Relaxed structures: P42/mnm TiO2(100) on P3221 SiO2(10-11)

5 cells of TiO2(100) on 2 of SiO2(10-11), with [01-2] along [2-1-1-3]; the film is strained by +1.4% and −3.0% in the plane and +1.0% along its normal. The learned potential PET-MAD placed the film on the substrate, for up to three pairs of terminations. DFT then relaxed up to 6 Å on each side of the interface, with the rest of the substrate held and the rest of the film rigid, and the same atoms of each slab alone.

The interface (152 O, 36 Si and 40 Ti atoms), relaxed in r2SCAN+rVV10:
228
Lattice="2.437 6.8404 0 -9.748 0 0 0 0 51.2" pbc="T T F"
O -6.531 0.142 6.653
O -1.657 0.142 6.653
O -6.568 5.485 6.799
O -1.694 5.485 6.799
Si -2.732 6.693 7.263
Si 2.142 6.693 7.263
O -8.046 3.316 7.385
O -3.172 3.316 7.385
Si -6.868 4.304 7.843
Si -1.994 4.304 7.843
O -9.238 1.047 7.997
O -4.364 1.047 7.997
Si -4.204 2.579 8.39
Si 0.67 2.579 8.39
O -5.615 3.442 8.407
O -0.741 3.442 8.407
O -7.765 5.482 8.841
O -2.891 5.482 8.841
O -8.293 2.608 9.839
O -3.419 2.608 9.839
O -6.335 0.697 10.21
O -1.461 0.697 10.21
Si -3.702 5.924 10.232
Si 1.172 5.924 10.232
O -5.158 5.261 10.433
O -0.284 5.261 10.433
Si -7.229 1.904 10.85
Si -2.355 1.904 10.85
O -6.204 3.045 11.428
O -1.33 3.045 11.428
O -7.618 5.372 11.407
O -2.744 5.372 11.407
Si -6.179 4.657 11.555
Si -1.305 4.657 11.555
O -8.073 1.264 12.065
O -3.199 1.264 12.065
O -5.636 5.041 13.023
O -0.762 5.041 13.023
Si -8.616 1.648 13.533
Si -3.742 1.648 13.533
O -5.219 1.033 13.728
O -0.345 1.033 13.728
O -3.767 3.26 13.66
O 1.107 3.26 13.66
Si -4.701 4.455 14.205
Si 0.173 4.455 14.205
O -7.656 1.036 14.682
O -2.782 1.036 14.682
O -3.767 5.65 14.75
O 1.107 5.65 14.75
Si -6.179 0.421 14.877
Si -1.305 0.421 14.877
O -5.636 3.869 15.387
O -0.762 3.869 15.387
O -5.636 0.805 16.345
O -0.762 0.805 16.345
Si -6.179 4.253 16.855
Si -1.305 4.253 16.855
O -7.656 3.638 17.05
O -2.782 3.638 17.05
O -6.204 5.864 16.982
O -1.33 5.864 16.982
Si -9.575 0.219 17.527
Si -4.701 0.219 17.527
O -5.219 3.641 18.003
O -0.345 3.641 18.003
O -8.641 1.414 18.072
O -3.767 1.414 18.072
Si -8.616 3.026 18.198
Si -3.742 3.026 18.198
O -3.199 6.474 18.708
O 1.675 6.474 18.708
O -8.073 3.41 19.666
O -3.199 3.41 19.666
Si -1.23 0.033 20.198
Si -3.723 6.827 20.196
O -1.26 1.649 20.282
O -6.291 1.587 20.369
O -5.15 6.137 20.447
O -0.271 6.288 20.425
Si -2.204 2.842 20.816
Si -7.197 2.814 20.875
O -1.254 4.042 21.306
O -2.712 6.277 21.322
O 2.187 6.266 21.33
O -6.221 3.966 21.413
Si -1.251 5.64 21.529
Si -6.132 5.564 21.597
O -3.076 2.263 22.057
O -8.224 2.354 22.05
O -0.769 5.962 23.027
O -5.576 5.832 23.095
Si -3.586 2.786 23.496
Si -8.61 2.915 23.514
O -3.368 4.401 23.514
O 1.367 4.504 23.604
O -5.158 2.448 23.676
O -0.99 0.192 23.966
O -0.387 2.678 23.972
Si -4.354 5.544 24.125
Si 0.459 5.763 24.053
O -6.084 0.133 24.357
O -7.68 2.166 24.593
Si -6.142 1.702 24.716
O -2.787 2.01 24.692
Si -1.224 1.558 24.775
O -4.794 4.876 25.547
O -0.119 5.74 25.561
O -5.755 2.26 26.217
O -0.659 1.284 26.297
O -7.172 5.201 26.529
O -1.67 3.763 26.552
O -2.609 6.591 26.593
Ti -5.67 4.268 26.986
Ti -1.215 5.503 26.98
Ti -6.961 6.742 27.504
Ti -4.846 1.233 27.634
Ti -0.595 2.796 27.637
O -8.768 1.652 28.144
O -4.396 3.085 28.131
O -5.393 5.816 28.12
O -3.288 0.316 28.183
O 0.046 4.449 28.199
O -7.148 3.696 28.83
O 1.642 6.482 28.849
O -6.159 0.98 28.864
O -1.774 2.353 28.92
O -2.807 5.118 28.883
Ti -3.225 3.493 29.584
Ti -7.601 2.052 29.65
Ti 1.289 4.713 29.663
Ti -4.177 6.109 29.738
Ti -2.328 0.637 29.829
O 0.793 3.105 30.548
O -8.004 0.374 30.563
O -3.639 1.737 30.557
O -4.596 4.473 30.564
O -0.178 5.833 30.594
O -0.916 1.056 31.142
O -6.276 2.426 31.14
O -1.883 3.796 31.144
O -7.244 5.166 31.134
O -2.884 6.532 31.144
Ti -4.927 1.353 32.021
Ti -0.54 2.721 32.021
Ti -5.902 4.09 32.021
Ti -1.515 5.458 32.021
Ti -6.876 6.826 32.021
O -3.592 0.266 32.935
O -8.953 1.634 32.935
O -4.566 3.002 32.935
O -0.18 4.37 32.935
O -5.541 5.738 32.935
O -6.274 0.947 33.42
O -1.887 2.314 33.42
O -7.248 3.683 33.42
O -2.862 5.051 33.42
O 1.525 6.419 33.42
Ti -2.246 0.668 34.336
Ti -7.607 2.036 34.336
Ti -3.221 3.404 34.336
Ti 1.166 4.772 34.336
Ti -4.196 6.141 34.336
O -7.968 0.386 35.251
O -3.581 1.754 35.251
O 0.805 3.122 35.251
O -4.556 4.49 35.251
O -0.17 5.858 35.251
O -0.9 1.073 35.737
O -6.261 2.441 35.737
O -1.875 3.809 35.737
O -7.236 5.177 35.737
O -2.85 6.545 35.737
Ti -4.927 1.353 36.652
Ti -0.54 2.721 36.652
Ti -5.902 4.09 36.652
Ti -1.515 5.458 36.652
Ti -6.876 6.826 36.652
O -3.592 0.266 37.567
O -8.953 1.634 37.567
O -4.566 3.002 37.567
O -0.18 4.37 37.567
O -5.541 5.738 37.567
O -6.274 0.947 38.052
O -1.887 2.314 38.052
O -7.248 3.683 38.052
O -2.862 5.051 38.052
O 1.525 6.419 38.052
Ti -2.246 0.668 38.968
Ti -7.607 2.036 38.968
Ti -3.221 3.404 38.968
Ti 1.166 4.772 38.968
Ti -4.196 6.141 38.968
O -7.929 0.388 39.878
O -3.542 1.756 39.878
O 0.844 3.124 39.878
O -4.517 4.492 39.878
O -0.13 5.86 39.878
O -0.867 1.074 40.403
O -6.228 2.442 40.403
O -1.842 3.81 40.403
O -7.203 5.178 40.403
O -2.817 6.546 40.403
Ti -4.955 1.348 41.306
Ti -0.569 2.716 41.306
Ti -5.93 4.085 41.306
Ti -1.543 5.453 41.306
Ti -6.905 6.821 41.306
O -3.475 0.309 42.17
O -8.836 1.677 42.17
O -4.449 3.045 42.17
O -0.063 4.413 42.17
O -5.424 5.781 42.17
O -6.041 1.005 42.779
O -1.655 2.373 42.779
O -7.016 3.741 42.779
O -2.63 5.109 42.779
O 1.757 6.477 42.779
Ti -2.321 0.652 43.552
Ti -7.683 2.02 43.552
Ti -3.296 3.388 43.552
Ti 1.09 4.756 43.552
Ti -4.271 6.125 43.552
O -7.662 0.468 44.548
O -3.275 1.836 44.548
O 1.111 3.204 44.548
O -4.25 4.573 44.548
O 0.137 5.941 44.548

The strained slab of P42/mnm TiO2(100) alone (80 O and 40 Ti atoms), relaxed in r2SCAN+rVV10:
120
Lattice="2.437 6.8404 0 -9.748 0 0 0 0 32" pbc="T T F"
O -0.602 1.156 6.946
O -5.963 2.524 6.946
O -1.576 3.892 6.946
O -6.938 5.26 6.946
O -2.552 6.628 6.946
Ti -5.005 1.34 7.939
Ti -0.618 2.708 7.939
Ti -5.98 4.076 7.939
Ti -1.593 5.444 7.939
Ti -6.955 6.812 7.939
O -3.374 0.322 8.721
O -8.735 1.691 8.721
O -4.349 3.059 8.721
O 0.038 4.427 8.721
O -5.324 5.795 8.721
O -6.157 0.994 9.332
O -1.771 2.362 9.331
O -7.132 3.73 9.331
O -2.746 5.098 9.331
O 1.641 6.466 9.331
Ti -2.277 0.674 10.189
Ti -7.638 2.042 10.189
Ti -3.252 3.41 10.188
Ti 1.135 4.779 10.188
Ti -4.227 6.146 10.189
O -7.947 0.39 11.092
O -3.561 1.758 11.092
O 0.826 3.126 11.092
O -4.536 4.494 11.092
O -0.149 5.862 11.092
O -0.877 1.071 11.621
O -6.238 2.439 11.621
O -1.852 3.807 11.621
O -7.213 5.175 11.622
O -2.827 6.543 11.622
Ti -4.93 1.354 12.527
Ti -0.543 2.722 12.527
Ti -5.905 4.09 12.527
Ti -1.518 5.458 12.527
Ti -6.879 6.826 12.527
O -3.595 0.266 13.441
O -8.956 1.635 13.441
O -4.569 3.003 13.441
O -0.183 4.371 13.441
O -5.544 5.739 13.441
O -6.277 0.947 13.926
O -1.89 2.315 13.926
O -7.251 3.683 13.926
O -2.865 5.051 13.926
O 1.522 6.419 13.926
Ti -2.249 0.669 14.842
Ti -7.61 2.037 14.842
Ti -3.224 3.405 14.842
Ti 1.163 4.773 14.842
Ti -4.199 6.141 14.842
O -7.971 0.387 15.757
O -3.584 1.755 15.757
O 0.802 3.123 15.757
O -4.559 4.491 15.757
O -0.173 5.859 15.757
O -0.903 1.073 16.243
O -6.264 2.441 16.243
O -1.878 3.809 16.243
O -7.239 5.177 16.243
O -2.853 6.545 16.243
Ti -4.93 1.354 17.158
Ti -0.543 2.722 17.158
Ti -5.905 4.09 17.158
Ti -1.518 5.458 17.158
Ti -6.879 6.826 17.158
O -3.595 0.266 18.073
O -8.956 1.635 18.073
O -4.569 3.003 18.073
O -0.183 4.371 18.073
O -5.544 5.739 18.073
O -6.277 0.947 18.558
O -1.89 2.315 18.558
O -7.251 3.683 18.558
O -2.865 5.051 18.558
O 1.522 6.419 18.558
Ti -2.249 0.669 19.474
Ti -7.61 2.037 19.474
Ti -3.224 3.405 19.474
Ti 1.163 4.773 19.474
Ti -4.199 6.141 19.474
O -7.932 0.388 20.384
O -3.545 1.756 20.384
O 0.841 3.124 20.384
O -4.52 4.492 20.384
O -0.133 5.86 20.384
O -0.87 1.075 20.909
O -6.231 2.443 20.909
O -1.845 3.811 20.909
O -7.206 5.179 20.909
O -2.819 6.547 20.909
Ti -4.958 1.349 21.812
Ti -0.571 2.717 21.812
Ti -5.933 4.085 21.812
Ti -1.546 5.453 21.812
Ti -6.908 6.821 21.812
O -3.478 0.309 22.676
O -8.839 1.677 22.676
O -4.452 3.045 22.676
O -0.066 4.413 22.676
O -5.427 5.782 22.676
O -6.044 1.005 23.285
O -1.658 2.373 23.285
O -7.019 3.742 23.285
O -2.632 5.11 23.285
O 1.754 6.478 23.285
Ti -2.324 0.653 24.058
Ti -7.686 2.021 24.058
Ti -3.299 3.389 24.058
Ti 1.087 4.757 24.058
Ti -4.274 6.125 24.058
O -7.665 0.469 25.054
O -3.278 1.837 25.054
O 1.108 3.205 25.054
O -4.253 4.573 25.054
O 0.134 5.941 25.054

The interface (152 O, 36 Si and 40 Ti atoms), relaxed in r2SCAN+rVV10:
228
Lattice="2.437 6.8404 0 -9.748 0 0 0 0 53.76" pbc="T T F"
O -5.492 2.595 7.327
O -0.618 2.595 7.327
Si -6.115 3.105 8.62
Si -1.241 3.105 8.62
O -6.097 4.836 8.819
O -1.223 4.836 8.819
O -7.676 2.795 9.007
O -2.802 2.795 9.007
Si -6.719 5.871 9.782
Si -1.845 5.871 9.782
O -8.597 0.482 9.878
O -3.723 0.482 9.878
O -5.29 2.668 10.015
O -0.416 2.668 10.015
Si -8.653 2.146 10.069
Si -3.78 2.146 10.069
O -3.141 5.514 10.624
O 1.733 5.514 10.624
O -8.117 2.411 11.576
O -3.243 2.411 11.576
Si -3.751 5.906 12.098
Si 1.123 5.906 12.098
O -6.204 0.659 12.201
O -1.33 0.659 12.201
O -5.261 5.304 12.193
O -0.387 5.304 12.193
Si -7.153 1.862 12.727
Si -2.279 1.862 12.727
O -7.673 5.252 13.214
O -2.799 5.252 13.214
O -6.204 3.045 13.273
O -1.33 3.045 13.273
Si -6.179 4.657 13.399
Si -1.305 4.657 13.399
O -8.073 1.264 13.909
O -3.199 1.264 13.909
O -5.636 5.041 14.868
O -0.762 5.041 14.868
Si -8.616 1.648 15.378
Si -3.742 1.648 15.378
O -3.767 3.26 15.504
O 1.107 3.26 15.504
O -5.219 1.033 15.573
O -0.345 1.033 15.573
Si -4.701 4.455 16.049
Si 0.173 4.455 16.049
O -7.656 1.036 16.526
O -2.782 1.036 16.526
O -3.767 5.65 16.594
O 1.107 5.65 16.594
Si -6.179 0.421 16.721
Si -1.305 0.421 16.721
O -5.636 3.869 17.231
O -0.762 3.869 17.231
O -5.636 0.805 18.189
O -0.762 0.805 18.189
Si -6.179 4.253 18.699
Si -1.305 4.253 18.699
O -6.204 5.864 18.826
O -1.33 5.864 18.826
O -7.656 3.638 18.894
O -2.782 3.638 18.894
Si -9.575 0.219 19.371
Si -4.701 0.219 19.371
O -5.219 3.641 19.847
O -0.345 3.641 19.847
O -8.641 1.414 19.916
O -3.767 1.414 19.916
Si -8.616 3.026 20.042
Si -3.742 3.026 20.042
O -3.199 6.474 20.552
O 1.675 6.474 20.552
O -8.073 3.41 21.511
O -3.199 3.41 21.511
Si 1.486 6.838 22.145
O -6.243 1.529 22.209
Si -3.354 6.813 22.168
O -1.456 1.528 22.264
Si -7.145 2.788 22.68
Si -2.277 2.849 22.699
O -4.419 5.852 22.889
O 0.48 5.855 22.909
O -6.85 6.611 22.883
O -1.981 6.542 23.003
O -6.176 3.98 23.135
O -1.232 3.972 23.148
Si -5.861 5.507 23.524
Si -0.915 5.475 23.618
O -8.211 2.361 23.792
O -3.382 2.64 23.822
O -5.441 1.628 25.071
O -5.922 5.572 25.142
Si -4.029 2.385 25.243
O -0.76 5.436 25.249
Si -8.712 2.327 25.307
O -0.49 1.786 25.353
O 1.186 3.818 25.94
O -3.023 1.38 25.977
O -7.783 1.281 26.089
O -4.315 3.73 26.062
O -3.609 6.172 26.201
Si -6.23 0.931 26.297
Si 0.314 5.09 26.446
Si -4.893 5.202 26.351
Si -1.515 1.18 26.466
O 1.226 6.43 26.657
O -5.721 1.396 27.734
O -1.333 2.098 27.781
O -0.225 4.614 27.941
O -5.524 5.424 27.863
O -3.25 0.317 28.389
O -8.556 1.771 28.44
O -3.997 3.231 28.602
Ti -0.223 2.758 29.003
Ti -4.471 1.506 29.057
Ti -8.763 0.234 29.418
Ti -5.26 4.19 29.422
Ti -1.001 5.713 29.459
O -0.453 1.162 30.144
O -5.887 2.602 30.125
O -1.468 3.923 30.084
O -6.834 5.339 30.065
O -2.475 6.666 30.133
O -7.487 0.503 30.662
O -3.091 1.848 30.741
O -8.492 3.292 30.684
O 0.299 6.001 30.695
O -4.12 4.688 30.773
Ti -7.163 2.251 31.536
Ti -2.716 3.496 31.484
Ti 1.705 4.91 31.536
Ti -1.723 0.851 31.67
Ti -3.579 6.328 31.71
O -5.749 1.153 32.481
O -1.355 2.506 32.469
O -6.72 3.861 32.455
O -2.302 5.219 32.478
O 2.064 6.585 32.485
O -3.051 0.439 33.015
O -8.435 1.805 32.986
O -4.041 3.178 33.003
O 0.348 4.546 33.006
O -5.003 5.923 33.018
Ti -8.786 0.152 33.907
Ti -4.399 1.52 33.907
Ti -0.013 2.888 33.907
Ti -5.374 4.256 33.907
Ti -0.988 5.625 33.907
O -0.373 1.24 34.821
O -5.735 2.607 34.821
O -1.348 3.976 34.821
O -6.71 5.344 34.821
O -2.323 6.712 34.821
O -7.439 0.559 35.306
O -3.053 1.927 35.306
O -8.414 3.295 35.306
O -4.028 4.663 35.306
O 0.359 6.031 35.306
Ti -1.719 0.837 36.222
Ti -7.08 2.205 36.222
Ti -2.694 3.573 36.222
Ti 1.693 4.941 36.222
Ti -3.668 6.31 36.222
O -5.745 1.119 37.137
O -1.358 2.487 37.137
O -6.72 3.856 37.137
O -2.333 5.224 37.137
O 2.054 6.592 37.137
O -3.065 0.433 37.623
O -8.427 1.801 37.623
O -4.04 3.169 37.623
O 0.347 4.537 37.623
O -5.015 5.905 37.623
Ti -8.786 0.152 38.538
Ti -4.399 1.52 38.538
Ti -0.013 2.888 38.538
Ti -5.374 4.256 38.538
Ti -0.988 5.625 38.538
O -0.373 1.24 39.453
O -5.735 2.607 39.453
O -1.348 3.976 39.453
O -6.71 5.344 39.453
O -2.323 6.712 39.453
O -7.439 0.559 39.938
O -3.053 1.927 39.938
O -8.414 3.295 39.938
O -4.028 4.663 39.938
O 0.359 6.031 39.938
Ti -1.719 0.837 40.854
Ti -7.08 2.205 40.854
Ti -2.694 3.573 40.854
Ti 1.693 4.941 40.854
Ti -3.668 6.31 40.854
O -5.784 1.118 41.764
O -1.397 2.486 41.764
O -6.759 3.854 41.764
O -2.372 5.222 41.764
O 2.014 6.59 41.764
O -3.098 0.431 42.289
O -8.46 1.799 42.289
O -4.073 3.167 42.289
O 0.314 4.536 42.289
O -5.048 5.904 42.289
Ti -8.758 0.157 43.192
Ti -4.371 1.525 43.192
Ti 0.015 2.893 43.192
Ti -5.346 4.261 43.192
Ti -0.959 5.629 43.192
O -0.49 1.197 44.056
O -5.852 2.565 44.056
O -1.465 3.933 44.056
O -6.826 5.301 44.056
O -2.44 6.669 44.056
O -7.672 0.5 44.665
O -3.285 1.869 44.665
O 1.102 3.237 44.665
O -4.26 4.605 44.665
O 0.127 5.973 44.665
Ti -1.644 0.853 45.438
Ti -7.005 2.221 45.438
Ti -2.618 3.589 45.438
Ti -7.98 4.957 45.438
Ti -3.593 6.325 45.438
O -6.051 1.037 46.434
O -1.665 2.405 46.434
O -7.026 3.773 46.434
O -2.639 5.141 46.434
O 1.747 6.51 46.434
